Relaxed crystal structures

Sr9Sn3N2 (P-3m1), relaxed in r2SCAN:
{"group": "P-3m1", "cell": {"a": 7.44, "c": 9.137}, "sites": [["Sr", "3e", 0.5, 0, 0], ["Sr", "6i", 0.1746, 0.8254, 0.322], ["Sn", "1a", 0, 0, 0], ["Sn", "2d", "1/3", "2/3", 0.6626], ["N", "2d", "1/3", "2/3", 0.1708]]}
